Relaxed point defects in GaO2Zn2N (P63mc)

Each is one defect in a periodic cell, named by the atoms that it adds and removes. Nearby atoms may have rearranged, and its site needn't be the most stable one. Unless it was free, the lattice is the bulk crystal's, which may come from another functional.

Ga in place of one Zn atom (Ga19N18O36Zn35, charge -1), relaxed in r2SCAN:
108
Lattice="9.6175 0 0 4.8087 8.329 0 0 0 15.6912" pbc="T T T"
Ga 3.21 1.852 0.009
Ga 6.414 1.851 0.01
Ga 9.62 1.851 0.006
Ga 4.812 4.628 0.009
Ga 8.016 4.628 0.01
Ga 11.225 4.628 0.009
Ga 6.415 7.402 0.01
Ga 9.621 7.404 0.005
Ga 12.826 7.403 0.009
O 3.204 1.847 1.944
O 6.412 1.847 1.944
O 9.616 1.847 1.944
O 4.808 4.623 1.939
O 8.015 4.622 1.945
O 11.218 4.623 1.944
O 6.411 7.402 1.945
O 9.616 7.399 1.936
O 12.823 7.402 1.944
Zn 1.604 0.921 2.654
Zn 4.808 0.918 2.667
Zn 8.01 0.92 2.656
Zn 3.207 3.699 2.67
Zn 6.407 3.699 2.67
Zn 9.617 3.701 2.656
Zn 4.807 6.471 2.67
Zn 8.017 6.476 2.667
Zn 11.216 6.476 2.667
O 4.805 0.918 4.603
O 1.528 0.964 4.629
O 8.084 0.962 4.63
O 9.617 3.612 4.629
O 3.201 3.695 4.605
O 6.414 3.694 4.606
O 4.807 6.479 4.605
O 8.014 6.473 4.604
O 11.215 6.473 4.603
Ga 9.615 1.846 5.312
Zn 3.222 1.854 5.342
Zn 6.391 1.852 5.342
Zn 4.808 4.624 5.337
Zn 7.998 4.634 5.342
Zn 11.235 4.634 5.342
Zn 6.414 7.382 5.34
Zn 9.616 7.399 5.345
Zn 12.818 7.381 5.341
N 6.412 1.85 7.347
N 9.618 1.848 7.26
N 3.205 1.851 7.346
N 4.81 4.626 7.347
N 8.014 4.625 7.346
N 11.221 4.625 7.346
N 6.411 7.4 7.345
N 12.823 7.402 7.345
N 9.618 7.403 7.352
Ga 1.614 0.916 7.857
Ga 4.807 0.923 7.867
Ga 8.003 0.917 7.858
Ga 3.207 3.702 7.866
Ga 6.409 3.7 7.867
Ga 9.617 3.711 7.857
Ga 4.806 6.475 7.864
Ga 8.016 6.478 7.866
Ga 11.218 6.477 7.866
O 1.595 0.929 9.79
O 4.81 0.925 9.81
O 8.025 0.929 9.791
O 3.207 3.701 9.809
O 6.414 3.701 9.809
O 9.619 3.69 9.79
O 4.811 6.477 9.807
O 8.016 6.476 9.809
O 11.222 6.477 9.809
Zn 3.206 1.85 10.504
Zn 6.416 1.85 10.504
Zn 9.62 1.85 10.515
Zn 4.811 4.627 10.509
Zn 8.019 4.625 10.505
Zn 11.221 4.625 10.503
Zn 6.413 7.405 10.504
Zn 9.62 7.403 10.509
Zn 12.827 7.405 10.504
O 3.204 1.847 12.44
O 6.415 1.848 12.44
O 9.618 1.849 12.446
O 4.81 4.625 12.445
O 8.017 4.623 12.441
O 11.219 4.623 12.44
O 6.412 7.403 12.44
O 9.618 7.401 12.445
O 12.825 7.403 12.44
Zn 1.604 0.921 13.179
Zn 4.808 0.923 13.173
Zn 8.013 0.921 13.179
Zn 3.204 3.697 13.175
Zn 6.412 3.697 13.175
Zn 9.617 3.7 13.179
Zn 4.808 6.476 13.175
Zn 8.013 6.474 13.174
Zn 11.221 6.473 13.173
N 1.606 0.925 15.172
N 4.812 0.927 15.166
N 8.018 0.925 15.172
N 3.21 3.702 15.168
N 6.415 3.702 15.169
N 9.621 3.703 15.172
N 4.812 6.479 15.168
N 8.017 6.478 15.167
N 11.224 6.478 15.166

N in place of one O atom (Ga38N39O75Zn76, charge -1), relaxed in r2SCAN:
228
Lattice="11.2204 8.329 0 -1.6029 13.8816 0 3.2058 0 15.6912" pbc="T T T"
Ga 1.585 4.621 0.02
Ga 4.797 4.619 0.019
Ga -0.002 7.409 0.015
Ga 3.199 7.403 0.018
Ga 6.405 7.399 0.015
Ga 9.613 7.418 0.017
Ga 1.603 10.185 0.016
Ga 4.812 10.176 0.015
Ga 8.026 10.167 0.017
Ga 6.422 12.949 0.016
Ga 9.633 12.95 0.019
Ga 0.001 12.972 0.02
Ga 3.21 12.953 0.015
Ga 1.592 15.718 0.019
Ga 4.81 15.728 0.016
Ga 8.018 15.736 0.018
Ga 6.406 18.512 0.015
Ga 9.615 18.521 0.016
Ga -0.002 1.849 0.082
O 4.799 4.617 1.961
O 1.604 4.658 1.956
O -0.005 7.422 1.957
O 3.201 7.408 1.96
O 6.395 7.394 1.957
O 9.585 7.382 1.954
O 1.604 10.177 1.958
O 4.805 10.175 1.957
O 7.986 10.163 1.954
N 11.218 10.176 1.969
O 0.024 12.936 1.956
O 3.222 12.945 1.958
O 6.426 12.951 1.958
O 9.617 12.987 1.954
O 1.633 15.714 1.956
O 4.82 15.724 1.958
O 8.014 15.744 1.96
O 6.399 18.501 1.957
O 9.613 18.522 1.958
Zn 8.049 12.009 2.649
Zn 1.541 0.957 2.662
Zn 3.173 3.681 2.651
Zn 1.588 6.482 2.67
Zn 4.796 6.467 2.667
Zn 8.003 6.475 2.67
Zn 6.411 9.246 2.671
Zn -0.008 9.27 2.668
Zn 3.203 9.256 2.669
Zn 9.675 9.282 2.663
Zn 1.609 12.032 2.668
Zn 4.827 12.024 2.666
Zn 11.221 11.958 2.662
Zn 3.213 14.797 2.67
Zn 6.421 14.799 2.666
Zn 9.621 14.811 2.669
Zn 4.798 17.573 2.665
Zn 8.014 17.596 2.666
Zn 9.612 20.396 2.651
O 1.63 0.909 4.627
O 3.208 3.705 4.596
O 1.605 6.494 4.609
O 4.808 6.476 4.604
O 8.004 6.471 4.609
O 9.595 9.238 4.63
O -0.001 9.256 4.606
O 3.207 9.253 4.605
O 6.399 9.253 4.609
O 1.612 12.017 4.607
O 4.809 12.03 4.604
O 8.011 12.03 4.595
O 11.219 12.061 4.627
O 3.219 14.803 4.608
O 6.415 14.806 4.604
O 9.613 14.82 4.608
O 4.808 17.578 4.603
O 8.01 17.587 4.604
O 9.617 20.356 4.597
Zn 3.21 1.853 5.328
Zn 1.603 4.633 5.328
Zn 4.807 4.623 5.331
Zn 3.212 7.404 5.341
Zn 6.408 7.405 5.34
Zn 9.617 7.398 5.334
Zn 1.605 10.173 5.341
Zn 4.803 10.182 5.341
Zn 8.014 10.18 5.332
Zn 11.225 10.181 5.291
Zn 0.004 12.951 5.329
Zn 3.204 12.954 5.338
Zn 6.417 12.953 5.333
Zn 9.611 12.959 5.329
Zn 4.816 15.731 5.341
Zn 8.012 15.738 5.339
Zn 11.218 15.734 5.342
Zn 6.405 18.507 5.34
Zn 9.615 18.514 5.334
N 3.208 1.853 7.336
N 1.606 4.631 7.335
N 4.811 4.629 7.334
N 3.207 7.405 7.342
N 6.411 7.405 7.342
N 9.618 7.399 7.341
N 1.602 10.177 7.341
N 4.806 10.181 7.343
N 8.01 10.182 7.339
N 11.218 10.181 7.319
N 3.205 12.955 7.339
N 6.411 12.957 7.336
N 9.612 12.959 7.337
N 4.81 15.734 7.34
N 8.013 15.733 7.341
N 11.219 15.731 7.343
N 6.412 18.51 7.341
N 9.617 18.506 7.337
N 11.219 21.279 7.336
Ga 1.598 0.925 7.838
Ga 9.619 9.256 7.844
Ga 11.22 12.03 7.842
Ga 3.207 3.704 7.853
Ga 6.412 3.704 7.859
Ga 1.604 6.478 7.859
Ga 4.809 6.477 7.861
Ga 8.015 6.479 7.861
Ga 3.205 9.254 7.864
Ga 6.411 9.256 7.862
Ga 1.601 12.03 7.859
Ga 4.809 12.032 7.86
Ga 8.014 12.031 7.859
Ga 3.205 14.808 7.855
Ga 6.412 14.805 7.86
Ga 9.615 14.805 7.862
Ga 8.014 17.583 7.862
Ga 11.219 17.582 7.86
Ga 9.618 20.356 7.859
O 3.209 3.707 9.793
O 6.414 3.704 9.799
O 1.606 6.48 9.801
O 4.808 6.479 9.803
O 8.015 6.479 9.804
O 3.205 9.256 9.807
O 6.413 9.255 9.805
O 9.617 9.252 9.792
O 12.82 9.251 9.784
O 1.604 12.028 9.8
O 4.814 12.03 9.802
O 8.016 12.029 9.803
O 11.219 12.033 9.789
O 3.215 14.804 9.794
O 6.416 14.804 9.801
O 9.618 14.807 9.806
O 8.014 17.584 9.805
O 11.222 17.581 9.803
O 9.615 20.353 9.801
Zn 3.207 1.849 10.483
Zn 4.81 4.627 10.514
Zn 8.013 4.629 10.519
Zn 3.205 7.404 10.519
Zn 6.412 7.403 10.516
Zn 9.621 7.407 10.514
Zn 1.599 10.182 10.519
Zn 4.81 10.181 10.518
Zn 8.023 10.178 10.515
Zn 11.219 10.182 10.497
Zn 3.207 12.955 10.509
Zn 6.417 12.955 10.519
Zn 9.619 12.953 10.516
Zn 12.822 12.954 10.504
Zn 4.814 15.734 10.51
Zn 8.014 15.732 10.518
Zn 11.225 15.73 10.516
Zn 9.621 18.506 10.519
Zn 11.217 21.285 10.505
O 3.205 1.851 12.408
O 4.815 4.628 12.441
O 6.409 7.405 12.448
O 9.611 7.402 12.447
O 4.808 10.182 12.45
O 8.012 10.178 12.448
O 11.214 10.18 12.427
O 3.203 12.952 12.436
O 9.62 12.953 12.45
O 12.817 12.961 12.433
O 4.815 15.733 12.438
O 11.22 15.734 12.449
O 11.218 21.274 12.434
O 8.011 4.626 12.451
O 3.205 7.405 12.451
O 1.601 10.179 12.451
O 6.412 12.955 12.45
O 8.017 15.732 12.451
O 9.613 18.506 12.451
Zn 3.202 3.694 13.169
Zn 6.408 3.694 13.195
Zn 4.808 6.473 13.193
Zn 8.008 6.476 13.191
Zn 11.218 6.48 13.188
Zn 3.207 9.257 13.193
Zn 6.409 9.255 13.191
Zn 9.621 9.256 13.188
Zn 12.829 9.255 13.163
Zn 1.604 12.035 13.192
Zn 4.8 12.036 13.191
Zn 8.016 12.028 13.19
Zn 11.229 12.023 13.19
Zn 3.195 14.813 13.171
Zn 6.41 14.808 13.193
Zn 9.621 14.803 13.191
Zn 12.821 14.803 13.191
Zn 8.009 17.583 13.193
Zn 11.217 17.583 13.192
N 3.205 3.704 15.143
N 12.818 9.25 15.139
N 3.21 14.804 15.144
N 6.403 3.695 15.188
N 4.805 6.481 15.185
N 8.006 6.472 15.187
N 11.215 6.477 15.181
N 9.616 9.248 15.181
N 3.204 9.262 15.187
N 6.411 9.255 15.186
N 4.812 12.032 15.184
N 8.021 12.027 15.185
N 11.229 12.025 15.184
N 6.417 14.803 15.185
N 9.623 14.804 15.187
N 12.824 14.811 15.184
N 8.01 17.58 15.189
N 11.219 17.588 15.188
N 12.823 20.368 15.185
